Relaxed surfaces of Ta4Rh3 (P6/mmm)

Miller indices refer to the conventional cell with roughly a = 5.2 Å, c = 5.0 Å. A slab's termination, or an adsorbate's site, needn't be the most stable one. Unless it was free, the lattice is the bulk crystal's, which may come from another functional.

A (11-21) slab (12 Rh and 16 Ta atoms), relaxed in RPBE with the first 16 atoms held:
28
Lattice="7.2167 0 0 1.6142 7.0339 0 0 0 23.5394" pbc="T T F"
Rh 8.505 6.774 6.328
Ta 4.241 3.378 7.028
Rh 4.753 0.787 7.35
Rh 1.83 4.456 7.35
Ta 7.255 2.023 7.53
Ta 3.594 6.619 7.53
Ta 6.096 4.855 7.981
Rh 2.571 2.048 8.39
Ta 7.968 6.346 9.086
Rh 3.608 0 9.658
Ta 5.349 2.345 9.658
Rh 0.807 3.517 9.658
Ta 3.482 4.689 9.658
Ta 0.863 0.688 10.229
Rh 6.156 4.904 10.81
Ta 2.619 2.086 11.391
Ta 5.388 0.44 11.919
Ta 1.634 5.153 11.919
Rh 7.086 2.782 11.997
Rh 4.296 6.284 11.997
Ta 4.405 3.508 12.474
Rh 0.895 0.713 13.295
Ta 6.247 4.976 13.634
Ta 3.529 0.812 13.997
Ta 1.581 3.258 13.997
Rh 5.81 2.01 14.281
Rh 3.258 5.213 14.281
Ta 8.079 6.435 14.629

A (11-21) slab (12 Rh and 16 Ta atoms), relaxed in RPBE with the first 19 atoms held:
28
Lattice="7.2167 0 0 1.6142 7.0339 0 0 0 23.5394" pbc="T T F"
Ta 8.074 6.431 6.395
Rh 5.809 2.014 6.773
Rh 3.263 5.211 6.773
Ta 3.505 0.797 7.03
Ta 1.56 3.238 7.03
Ta 6.238 4.969 7.391
Rh 0.875 0.697 7.762
Ta 4.406 3.509 8.568
Ta 5.349 0.429 9.077
Rh 7.09 2.773 9.077
Ta 1.614 5.118 9.077
Rh 4.289 6.29 9.077
Ta 2.619 2.086 9.648
Rh 6.156 4.904 10.229
Ta 0.863 0.688 10.81
Rh 3.608 0 11.382
Ta 5.349 2.345 11.382
Rh 0.807 3.517 11.382
Ta 3.482 4.689 11.382
Ta 7.939 6.324 11.988
Rh 2.556 2.036 12.652
Ta 6.075 4.839 13.076
Ta 7.244 2.015 13.515
Ta 3.584 6.61 13.515
Rh 4.736 0.776 13.698
Rh 1.815 4.443 13.698
Ta 4.225 3.365 14.013
Rh 8.494 6.766 14.721

A (11-21) slab with H added as an adsorbate (1 H, 12 Rh and 16 Ta atoms), relaxed in RPBE with the first 19 atoms held:
29
Lattice="7.2167 0 0 1.6142 7.0339 0 0 0 23.5394" pbc="T T F"
Ta 8.074 6.431 6.395
Rh 5.809 2.014 6.773
Rh 3.263 5.211 6.773
Ta 3.505 0.797 7.03
Ta 1.56 3.238 7.03
Ta 6.238 4.969 7.391
Rh 0.875 0.697 7.762
Ta 4.406 3.509 8.568
Ta 5.349 0.429 9.077
Rh 7.09 2.773 9.077
Ta 1.614 5.118 9.077
Rh 4.289 6.29 9.077
Ta 2.619 2.086 9.648
Rh 6.156 4.904 10.229
Ta 0.863 0.688 10.81
Rh 3.608 0 11.382
Ta 5.349 2.345 11.382
Rh 0.807 3.517 11.382
Ta 3.482 4.689 11.382
Ta 7.949 6.325 11.993
Rh 2.552 2.035 12.641
Ta 6.06 4.833 13.063
Ta 7.27 2.044 13.524
Ta 3.574 6.598 13.542
Rh 4.78 0.841 13.679
Rh 1.758 4.424 13.697
Ta 4.186 3.373 14.02
H 4.845 5.317 14.562
Rh 8.511 6.775 14.705

A (11-21) slab with H added as an adsorbate (1 H, 12 Rh and 16 Ta atoms), relaxed in RPBE with the first 16 atoms held:
29
Lattice="7.2167 0 0 1.6142 7.0339 0 0 0 23.5394" pbc="T T F"
Rh 8.505 6.774 6.328
Ta 4.241 3.378 7.028
Rh 4.753 0.787 7.35
Rh 1.83 4.456 7.35
Ta 7.255 2.023 7.53
Ta 3.594 6.619 7.53
Ta 6.096 4.855 7.981
Rh 2.571 2.048 8.39
Ta 7.968 6.346 9.086
Rh 3.608 0 9.658
Ta 5.349 2.345 9.658
Rh 0.807 3.517 9.658
Ta 3.482 4.689 9.658
Ta 0.863 0.688 10.229
Rh 6.156 4.904 10.81
Ta 2.619 2.086 11.391
Ta 5.397 0.447 11.927
Ta 1.639 5.156 11.921
Rh 7.083 2.778 12.003
Rh 4.276 6.28 11.974
Ta 4.395 3.498 12.489
Rh 0.915 0.718 13.303
Ta 6.249 4.987 13.623
Ta 3.516 0.815 13.998
Ta 1.576 3.261 14.021
Rh 5.801 1.968 14.288
Rh 3.309 5.222 14.255
Ta 8.105 6.427 14.626
H 7.473 4.47 15.125

A (11-21) slab with H added as an adsorbate (1 H, 12 Rh and 16 Ta atoms), relaxed in RPBE with the first 16 atoms held:
29
Lattice="7.2167 0 0 1.6142 7.0339 0 0 0 23.5394" pbc="T T F"
Rh 8.505 6.774 6.328
Ta 4.241 3.378 7.028
Rh 4.753 0.787 7.35
Rh 1.83 4.456 7.35
Ta 7.255 2.023 7.53
Ta 3.594 6.619 7.53
Ta 6.096 4.855 7.981
Rh 2.571 2.048 8.39
Ta 7.968 6.346 9.086
Rh 3.608 0 9.658
Ta 5.349 2.345 9.658
Rh 0.807 3.517 9.658
Ta 3.482 4.689 9.658
Ta 0.863 0.688 10.229
Rh 6.156 4.904 10.81
Ta 2.619 2.086 11.391
Ta 5.375 0.443 11.92
Ta 1.634 5.16 11.925
Rh 7.096 2.798 12.009
Rh 4.259 6.267 11.958
Ta 4.414 3.499 12.478
Rh 0.889 0.714 13.274
Ta 6.232 4.994 13.656
Ta 3.499 0.745 14.034
Ta 1.589 3.258 13.987
Rh 5.773 1.971 14.275
Rh 3.296 5.241 14.285
Ta 8.122 6.422 14.617
H 5.018 5.945 15.005

A (11-21) slab (30 Rh and 40 Ta atoms), relaxed in r2SCAN:
70
Lattice="7.1312 0 0 -3.1493 13.9104 0 0 0 26.3008" pbc="T T F"
Rh 6.764 0.292 7.597
Ta 2.595 3.658 8.253
Ta 1.006 10.581 8.261
Rh 0.264 2.563 8.577
Rh 3.257 6.213 8.594
Rh -1.374 9.381 8.588
Rh 1.516 13.111 8.564
Ta 1.946 0.41 8.758
Ta 5.525 4.977 8.818
Ta 3.975 11.955 8.784
Ta 0.3 7.45 8.853
Ta 4.415 2.204 9.201
Ta 2.81 9.11 9.232
Rh 0.94 4.991 9.555
Rh -0.652 11.869 9.596
Ta 6.242 0.715 10.252
Ta 4.637 7.688 10.359
Rh 3.553 0.007 10.831
Rh -0.788 3.505 10.834
Rh 4.749 10.409 10.846
Ta 1.837 2.362 10.882
Ta 3.659 4.659 10.922
Rh 1.998 6.962 10.855
Ta 0.25 9.304 10.938
Ta 2.094 11.6 10.898
Ta -0.773 6.314 11.493
Ta -2.348 13.275 11.493
Rh 4.531 2.086 11.996
Rh 2.92 9.053 12.038
Ta 1.01 4.894 12.569
Ta -0.564 11.835 12.553
Rh 2.64 0.765 13.135
Ta -0.004 1.901 13.121
Ta 2.125 13.497 13.122
Rh 5.418 4.217 13.15
Ta 3.708 6.534 13.179
Rh 1.065 7.67 13.166
Ta -1.57 8.848 13.179
Rh 3.843 11.173 13.15
Ta 2.695 3.541 13.732
Ta 1.119 10.51 13.748
Rh -0.826 6.349 14.305
Rh -2.365 13.292 14.262
Ta 4.477 2.121 14.807
Ta 2.903 9.07 14.808
Rh 1.706 1.473 15.446
Ta 0.046 3.776 15.379
Ta 1.867 6.073 15.419
Ta -1.539 10.745 15.403
Ta 0.306 13.041 15.363
Rh 4.492 4.93 15.467
Rh 0.151 8.428 15.47
Rh 2.937 11.936 15.455
Ta 6.198 0.746 15.942
Ta 4.594 7.72 16.049
Rh 2.764 3.444 16.746
Rh 1.207 10.477 16.705
Ta -0.711 6.231 17.1
Ta -2.255 13.235 17.069
Ta 3.404 0.985 17.447
Ta 5.311 3.458 17.483
Ta 1.758 8.025 17.543
Ta 3.711 10.39 17.517
Rh 0.447 2.222 17.707
Rh 3.441 5.872 17.724
Rh -0.961 9.234 17.737
Rh 1.929 12.964 17.713
Ta 1.109 4.777 18.047
Ta -0.451 11.764 18.04
Rh 4.072 8.142 18.704

A (11-21) slab (15 Rh and 20 Ta atoms), relaxed in r2SCAN with the first 14 atoms held:
35
Lattice="7.1312 0 0 1.5747 6.9552 0 0 0 25.7262" pbc="T T F"
Ta 4.277 3.417 10.861
Rh 0.787 0.629 11.436
Ta 6.004 4.797 12.01
Ta 3.427 0.839 12.576
Rh 6.066 1.998 12.576
Ta 1.575 3.157 12.576
Rh 3.288 5.475 12.576
Ta 7.704 6.154 13.141
Rh 4.214 3.367 13.716
Ta 0.725 0.579 14.29
Rh 5.14 1.258 14.856
Ta 6.854 3.576 14.856
Rh 2.362 4.736 14.856
Ta 5.002 5.895 14.856
Ta 7.608 6.078 7.667
Rh 3.673 0.324 8.011
Rh 1.127 3.511 8.011
Ta 5.336 2.261 8.259
Ta 3.384 4.705 8.259
Ta 0.711 0.568 8.65
Rh 5.965 4.765 8.964
Ta 2.528 2.019 9.77
Ta 5.252 0.381 10.34
Rh 6.995 2.736 10.26
Ta 1.532 5.038 10.34
Rh 4.213 6.218 10.26
Ta 2.447 1.955 15.453
Rh 7.749 6.191 16.11
Ta 4.28 3.419 16.519
Ta 6.743 1.657 16.978
Ta 3.105 6.21 16.978
Rh 4.015 0.473 17.143
Rh 1.348 3.812 17.143
Ta 6.106 4.878 17.467
Rh 1.923 1.536 18.132

A (0001) slab (9 Rh and 12 Ta atoms), relaxed in r2SCAN with the first 7 atoms held:
21
Lattice="5.1397 0 0 -2.5699 4.4511 0 0 0 28.4846" pbc="T T F"
Ta 0 0 12.393
Ta 2.57 1.484 13.619
Ta 0 2.967 13.619
Ta 0 0 14.845
Rh 2.57 0 16.091
Rh -1.285 2.226 16.091
Rh 1.285 2.226 16.091
Ta 0 0 7.454
Ta 2.57 1.484 8.772
Ta 0 2.967 8.772
Ta 0 0 9.846
Rh 2.57 0 11.163
Rh -1.285 2.226 11.163
Rh 1.285 2.226 11.163
Ta 0 0 17.349
Ta 2.57 1.484 18.507
Ta 0 2.967 18.507
Ta 0 0 19.93
Rh 2.57 0 20.732
Rh -1.285 2.226 20.732
Rh 1.285 2.226 20.732

A (10-12) slab (30 Rh and 40 Ta atoms), relaxed in r2SCAN:
70
Lattice="5.1397 0 0 0 20.3654 0 0 0 25.7045" pbc="T T F"
Rh 2.57 19.588 7.66
Ta 0 2.591 8.499
Ta 2.57 4.176 8.457
Ta 0 9.596 8.549
Ta 0 12.636 8.541
Ta 2.57 14.188 8.514
Ta 0 19.726 8.46
Rh 1.311 7.307 8.72
Rh 3.829 7.307 8.72
Rh 1.288 17.402 8.668
Rh 3.852 17.402 8.668
Ta 2.57 1.33 9.023
Ta 2.57 11.429 9.044
Rh 0 15.201 9.34
Rh 0 5.111 9.352
Ta 2.57 19.133 10.329
Ta 2.57 8.969 10.393
Ta 2.57 15.871 10.508
Ta 2.57 5.695 10.571
Ta 0 0.575 10.681
Rh 1.286 3.242 10.757
Rh 3.854 3.242 10.757
Ta 0 10.737 10.769
Rh 1.283 13.379 10.809
Rh 3.856 13.379 10.809
Ta 0 7.586 11.049
Ta 0 17.772 10.974
Rh 2.57 1.249 11.787
Rh 2.57 11.418 11.871
Ta 0 5.006 12.438
Ta 0 15.204 12.423
Ta 2.57 17.038 12.738
Ta 2.57 6.836 12.816
Rh 1.285 19.632 12.817
Rh 3.855 19.632 12.817
Ta 0 1.855 12.888
Rh 1.285 9.424 12.888
Rh 3.855 9.424 12.888
Ta 0 12.019 12.966
Ta 2.57 3.686 13.266
Ta 2.57 13.853 13.282
Rh 0 17.639 13.833
Rh 0 7.442 13.918
Ta 2.57 1.105 14.656
Ta 2.57 11.284 14.731
Rh 1.284 5.449 14.948
Rh 3.856 5.449 14.948
Rh 1.287 15.677 14.895
Rh 3.853 15.677 14.895
Ta 2.57 18.319 14.935
Ta 2.57 8.116 15.023
Ta 0 2.996 15.134
Ta 0 13.186 15.197
Ta 0 20.088 15.312
Ta 0 9.924 15.376
Rh 2.57 3.581 16.353
Rh 2.57 13.856 16.365
Ta 0 7.362 16.682
Ta 0 17.627 16.661
Rh 1.259 1.384 16.985
Rh 3.881 1.384 16.985
Rh 1.282 11.654 17.037
Rh 3.858 11.654 17.037
Ta 0 4.515 17.248
Ta 2.57 6.1 17.205
Ta 2.57 9.331 17.244
Ta 0 14.869 17.191
Ta 2.57 16.421 17.164
Ta 2.57 19.461 17.156
Rh 0 9.468 18.045

A (10-13) slab (21 Rh and 28 Ta atoms), relaxed in r2SCAN:
49
Lattice="5.1397 0 0 2.5699 14.239 0 0 0 25.7172" pbc="T T F"
Rh 1.024 1.729 7.813
Ta 2.884 3.54 7.997
Ta 2.626 6.722 8.316
Rh 5.125 13.779 8.419
Ta 5.226 8.277 8.5
Ta 5.133 5.472 8.692
Rh 6.387 11.443 9.106
Rh 3.823 11.5 9.116
Ta 2.532 13.85 9.216
Rh 2.586 9.183 9.46
Ta 5.114 2.852 9.729
Ta 2.565 1.458 10.095
Ta 2.595 4.566 10.247
Rh 3.855 7.169 10.665
Rh 6.43 7.172 10.662
Ta 5.12 9.662 10.701
Ta 5.121 12.912 11
Ta 2.544 11.471 11.44
Rh 5.136 5.087 11.463
Ta 5.133 0.45 11.654
Rh 1.282 2.986 12.204
Rh 3.852 2.996 12.254
Ta 2.572 8.702 12.525
Ta 2.566 5.505 12.626
Rh 2.571 0.858 12.859
Ta 5.136 10.45 13.092
Ta 5.142 7.253 13.192
Rh 3.852 12.97 13.513
Rh 6.422 12.96 13.463
Ta 5.133 1.266 14.063
Ta 5.114 4.484 14.277
Rh 2.566 10.868 14.254
Ta 2.551 3.044 14.717
Ta 2.55 6.293 15.016
Rh 3.86 8.783 15.055
Rh 6.425 8.787 15.053
Ta 5.165 11.389 15.47
Ta 2.565 0.258 15.622
Ta 2.544 13.104 15.988
Rh 5.156 6.772 16.257
Ta 5.102 2.106 16.501
Rh 1.253 4.455 16.601
Rh 3.817 4.512 16.612
Ta 2.563 10.483 17.025
Ta 2.656 7.679 17.218
Rh 2.555 2.176 17.298
Ta 5.196 9.234 17.401
Ta 5.453 12.415 17.721
Rh 3.594 14.226 17.904

A (10-11) slab (24 Rh and 32 Ta atoms), relaxed in r2SCAN:
56
Lattice="5.1397 0 0 0 13.3041 0 0 0 28.1313" pbc="T T F"
Rh 2.57 11.991 7.662
Ta 2.57 1.104 8.342
Ta 0 12.145 8.335
Ta 2.57 5.335 8.435
Ta 0 7.89 8.42
Rh 1.327 10.031 9.073
Rh 3.813 10.031 9.073
Rh 1.232 3.355 9.158
Rh 3.907 3.355 9.158
Ta 2.57 7.409 9.832
Ta 0 0.798 9.922
Ta 0 5.681 10.153
Ta 2.57 12.349 10.257
Rh 2.57 1.898 10.834
Rh 0 8.542 10.797
Ta 2.57 4.685 11.339
Ta 0 11.319 11.317
Ta 2.57 9.369 11.53
Ta 0 2.712 11.61
Rh 1.289 0.341 12.425
Rh 3.851 0.341 12.425
Rh 1.284 7.015 12.391
Rh 3.856 7.015 12.391
Ta 0 4.591 13.233
Ta 2.57 11.199 13.248
Ta 2.57 2.677 13.525
Ta 0 9.339 13.531
Rh 2.57 5.519 14.059
Rh 0 12.154 14.072
Ta 0 1.692 14.606
Ta 2.57 8.334 14.6
Ta 0 6.474 14.883
Ta 2.57 13.082 14.898
Rh 1.281 4.028 15.706
Rh 3.859 4.028 15.706
Rh 1.286 10.658 15.741
Rh 3.854 10.658 15.741
Ta 2.57 1.657 16.521
Ta 0 8.304 16.601
Ta 2.57 6.354 16.814
Ta 0 12.988 16.792
Rh 0 2.471 17.298
Rh 2.57 9.131 17.335
Ta 0 5.324 17.874
Ta 2.57 11.992 17.979
Ta 2.57 3.571 18.209
Ta 0 10.264 18.3
Rh 1.338 1.014 18.973
Rh 3.802 1.014 18.973
Rh 1.243 7.642 19.058
Rh 3.897 7.642 19.058
Ta 2.57 9.783 19.712
Ta 0 12.338 19.696
Ta 0 3.265 19.789
Ta 2.57 5.528 19.796
Rh 0 5.682 20.469

A (20-21) slab (18 Rh and 24 Ta atoms), relaxed in r2SCAN:
42
Lattice="5.1397 0 0 2.5699 10.8426 0 0 0 26.0697" pbc="T T F"
Ta 2.569 6.629 7.74
Ta 2.57 0.236 7.886
Rh 5.14 8.574 7.919
Rh 1.275 3.792 8.011
Rh 3.865 3.791 8.011
Ta 2.57 9.372 8.476
Ta 5.139 5.903 8.594
Ta 5.14 0.898 9.416
Rh 2.57 2.147 9.646
Ta 2.57 5.074 9.918
Rh 3.849 7.667 10.078
Rh 6.431 7.667 10.078
Ta 5.14 3.338 10.43
Ta 5.139 10.161 10.37
Ta 5.14 5.502 11.712
Ta 2.57 9.625 11.693
Rh 1.282 1.364 11.858
Rh 3.857 1.364 11.858
Rh 2.57 6.798 12.165
Ta 2.57 3.881 12.376
Ta 5.14 7.889 12.551
Ta 5.139 10.142 13.519
Ta 5.139 3.307 13.694
Rh 5.14 0.39 13.905
Rh 3.852 5.825 14.211
Rh 6.427 5.824 14.211
Ta 2.57 1.686 14.358
Ta 2.57 8.406 14.377
Ta 2.57 3.85 15.64
Ta 5.14 7.869 15.7
Rh 3.849 10.363 15.992
Rh 6.431 10.364 15.992
Ta 5.14 2.114 16.152
Rh 5.14 5.041 16.424
Ta 2.57 6.29 16.654
Ta 2.57 1.286 17.476
Ta 2.57 8.659 17.593
Rh 1.294 3.396 18.059
Rh 3.845 3.397 18.058
Ta 5.14 6.952 18.184
Rh 5.139 9.456 18.151
Ta 5.14 0.559 18.33

A (21-31) slab (42 Rh and 56 Ta atoms), relaxed in r2SCAN:
98
Lattice="10.1827 0 0 2.983 13.947 0 0 0 26.0486" pbc="T T F"
Rh 10.461 2.774 7.448
Ta 10.212 5.292 7.99
Ta 7.037 5.359 8.123
Ta 8.627 12.351 8.124
Ta 11.716 12.399 8.068
Rh 7.278 0.53 8.18
Rh 8.753 7.404 8.223
Rh 2.821 3.621 8.308
Rh 4.437 10.497 8.327
Ta 8.267 3.232 8.791
Ta 9.778 10.184 8.771
Ta 5.238 2.684 8.932
Ta 6.791 9.56 8.917
Rh 4.613 5.301 9.042
Rh 6.213 12.193 8.982
Ta 2.546 1.329 9.431
Ta 9.544 1.126 9.52
Ta 10.988 8.039 9.548
Ta 4.062 8.243 9.498
Rh 12.381 10.436 9.63
Rh 4.975 0.202 9.701
Rh 6.481 7.116 9.767
Rh 0.802 3.521 9.857
Ta 2.002 6.04 10.321
Ta 3.525 13.03 10.285
Ta 9.048 5.643 10.447
Ta 10.54 12.641 10.426
Rh 7.029 1.496 10.616
Rh 8.522 8.464 10.626
Ta 6.46 4.338 10.941
Ta 7.961 11.297 10.916
Ta 4.752 10.913 10.995
Ta 3.265 3.974 11.06
Rh 6.099 13.395 11.344
Rh 8.999 2.95 11.449
Rh 10.496 9.916 11.421
Rh 4.627 6.448 11.46
Ta 4.462 1.996 11.879
Ta 5.944 8.973 11.926
Ta 1.292 1.634 11.979
Ta 2.779 8.599 11.989
Rh 12.446 11.41 12.147
Rh 10.906 4.449 12.281
Ta 8.897 0.272 12.496
Ta 10.389 7.224 12.53
Ta 7.204 6.904 12.597
Ta 8.7 13.874 12.579
Rh 7.037 2.425 13.024
Rh 2.685 5.918 13.049
Rh 8.529 9.398 13.024
Rh 4.189 12.879 12.999
Ta 8.357 4.923 13.469
Ta 6.668 11.573 13.518
Ta 9.853 11.893 13.451
Ta 5.178 4.578 13.553
Rh 3.168 0.401 13.767
Rh 4.612 7.387 13.902
Ta 2.599 3.216 14.07
Ta 11.113 9.824 14.123
Ta 4.096 10.197 14.06
Ta 9.612 2.854 14.17
Rh 5.075 1.9 14.6
Rh 6.561 8.881 14.628
Rh 12.43 12.349 14.588
Rh 10.958 5.402 14.704
Ta 0.626 0.876 14.988
Ta 7.614 0.512 15.107
Ta 9.096 7.5 15.133
Ta 2.123 7.884 15.053
Rh 7.045 3.353 15.433
Rh 8.535 10.333 15.422
Ta 6.517 6.156 15.622
Ta 8.009 13.154 15.602
Ta 4.872 12.757 15.727
Ta 3.35 5.767 15.764
Rh 3.089 1.329 16.191
Rh 9.099 4.648 16.348
Rh 10.576 11.681 16.281
Rh 4.676 8.361 16.418
Ta 4.53 3.724 16.529
Ta 6.069 10.758 16.501
Ta 1.345 3.521 16.617
Ta 2.812 10.554 16.55
Rh 12.444 13.496 17.007
Ta 8.837 2.165 17.116
Rh 10.844 6.604 17.066
Ta 10.266 9.237 17.131
Ta 5.807 1.618 17.258
Ta 7.279 8.613 17.277
Rh 1.071 1.229 17.741
Rh 2.437 8.299 17.722
Rh 8.304 11.393 17.826
Rh 6.796 4.32 17.868
Ta 8.43 6.446 17.924
Ta 10.02 13.438 17.925
Ta 5.341 6.398 17.981
Ta 6.845 13.504 18.058
Rh 3.613 2.076 18.6

A (11-22) slab (18 Rh and 24 Ta atoms), relaxed in r2SCAN with the first 14 atoms held:
42
Lattice="7.1312 0 0 0 8.9022 0 0 0 24.7051" pbc="T T F"
Ta 0.85 0 11.013
Rh 2.64 2.226 11.02
Ta 4.429 4.451 11.027
Rh 2.64 6.677 11.02
Ta 5.279 1.484 11.911
Rh 1.713 4.451 11.911
Ta 5.279 7.419 11.911
Ta 2.577 0 12.809
Rh 0.787 2.226 12.801
Ta 6.129 4.451 12.794
Rh 0.787 6.677 12.801
Rh 6.992 0 13.692
Ta 3.427 2.967 13.692
Ta 3.427 5.935 13.692
Ta 0.781 4.451 7.547
Rh 6.715 2.077 7.579
Rh 6.715 6.825 7.579
Ta 4.164 0 7.694
Ta 1.841 1.531 8.541
Rh 5.623 4.451 8.457
Ta 1.841 7.371 8.541
Rh 4.468 2.248 9.092
Rh 4.468 6.654 9.092
Ta 6.275 0 9.198
Ta 2.632 4.451 9.23
Rh 3.647 0 10.191
Ta 7.12 2.965 10.157
Ta 7.12 5.937 10.157
Rh 5.98 2.215 14.561
Ta 0.835 4.451 14.583
Rh 5.98 6.687 14.561
Ta 4.317 0 14.734
Ta 1.574 1.577 15.37
Ta 1.574 7.325 15.37
Rh 5.08 4.451 15.563
Ta 6.582 0 16.401
Rh 4.047 2.088 16.368
Ta 2.65 4.451 16.36
Rh 4.047 6.814 16.368
Ta 6.84 3.033 16.852
Ta 6.84 5.869 16.852
Rh 2.569 0 17.054

A (30-31) slab (48 Rh and 64 Ta atoms), relaxed in r2SCAN:
112
Lattice="5.1397 0 0 0 30.9678 0 0 0 26.2686" pbc="T T F"
Rh 2.57 28.77 7.563
Ta 2.57 13.949 8.139
Rh 1.272 8.097 8.241
Rh 3.867 8.097 8.241
Rh 1.295 23.908 8.196
Rh 3.844 23.908 8.196
Ta 0 29.421 8.153
Ta 0 20.359 8.413
Ta 2.57 5.015 8.491
Ta 0 10.354 8.53
Ta 2.57 26.115 8.478
Ta 2.57 16.433 8.591
Ta 0 0.971 8.661
Rh 0 17.854 8.711
Rh 2.57 2.475 8.795
Ta 0 3.43 9.336
Ta 2.57 18.9 9.278
Rh 1.263 12.414 9.531
Rh 3.877 12.414 9.531
Ta 0 15.045 9.555
Ta 2.57 30.558 9.596
Ta 2.57 9.847 9.739
Ta 0 25.473 9.802
Rh 1.29 27.947 9.761
Rh 3.85 27.947 9.761
Ta 2.57 21.316 9.909
Ta 0 5.81 9.986
Rh 0 22.471 9.96
Rh 2.57 7.015 10.211
Ta 2.57 23.804 10.597
Ta 0 8.243 10.692
Rh 1.278 17.134 10.902
Rh 3.862 17.134 10.902
Rh 1.293 1.682 10.981
Rh 3.847 1.682 10.981
Ta 2.57 14.599 11.001
Ta 0 19.732 10.97
Ta 2.57 4.263 11.07
Ta 0 30.131 11.086
Ta 0 10.579 11.458
Ta 2.57 26.081 11.579
Rh 2.57 11.839 11.704
Rh 0 27.373 11.909
Ta 0 13.033 12.033
Rh 1.286 21.967 12.228
Rh 3.854 21.967 12.228
Ta 2.57 28.526 12.173
Rh 1.281 6.437 12.395
Rh 3.859 6.437 12.395
Ta 2.57 9.025 12.449
Ta 2.57 19.333 12.358
Ta 0 24.519 12.448
Ta 0 3.87 12.457
Ta 0 15.351 12.795
Ta 2.57 30.866 12.874
Rh 2.57 16.563 13.096
Rh 0 1.096 13.172
Ta 0 17.761 13.395
Ta 2.57 2.308 13.474
Ta 0 8.635 13.82
Ta 2.57 13.79 13.812
Ta 2.57 24.108 13.82
Rh 1.289 11.223 13.873
Rh 3.851 11.223 13.873
Ta 0 29.294 13.911
Rh 1.284 26.66 14.041
Rh 3.856 26.66 14.041
Ta 0 20.102 14.095
Ta 2.57 4.626 14.235
Rh 2.57 21.254 14.359
Rh 0 5.821 14.565
Ta 0 22.546 14.689
Ta 2.57 7.08 14.81
Ta 0 13.397 15.199
Ta 2.57 18.496 15.183
Ta 0 3.06 15.267
Rh 1.277 15.977 15.288
Rh 3.862 15.977 15.288
Ta 2.57 28.895 15.299
Rh 1.292 0.525 15.366
Rh 3.848 0.525 15.366
Ta 2.57 9.417 15.576
Ta 0 24.824 15.672
Rh 0 10.645 16.057
Ta 2.57 11.85 16.283
Rh 2.57 26.157 16.308
Ta 0 27.311 16.359
Ta 0 7.813 16.53
Rh 1.28 20.68 16.507
Rh 3.86 20.68 16.507
Ta 2.57 23.154 16.467
Ta 2.57 2.615 16.714
Rh 1.307 5.245 16.737
Rh 3.833 5.245 16.737
Ta 0 18.069 16.673
Ta 2.57 14.23 16.933
Ta 0 29.727 16.991
Rh 0 15.184 17.473
Ta 2.57 16.688 17.607
Rh 2.57 30.773 17.558
Ta 0 1.226 17.678
Ta 2.57 7.305 17.739
Ta 0 12.644 17.778
Ta 0 22.512 17.79
Ta 2.57 28.269 17.855
Rh 1.297 9.563 18.027
Rh 3.842 9.563 18.027
Ta 0 3.711 18.129
Ta 2.57 19.207 18.115
Rh 1.274 24.72 18.073
Rh 3.865 24.72 18.073
Rh 0 19.857 18.705
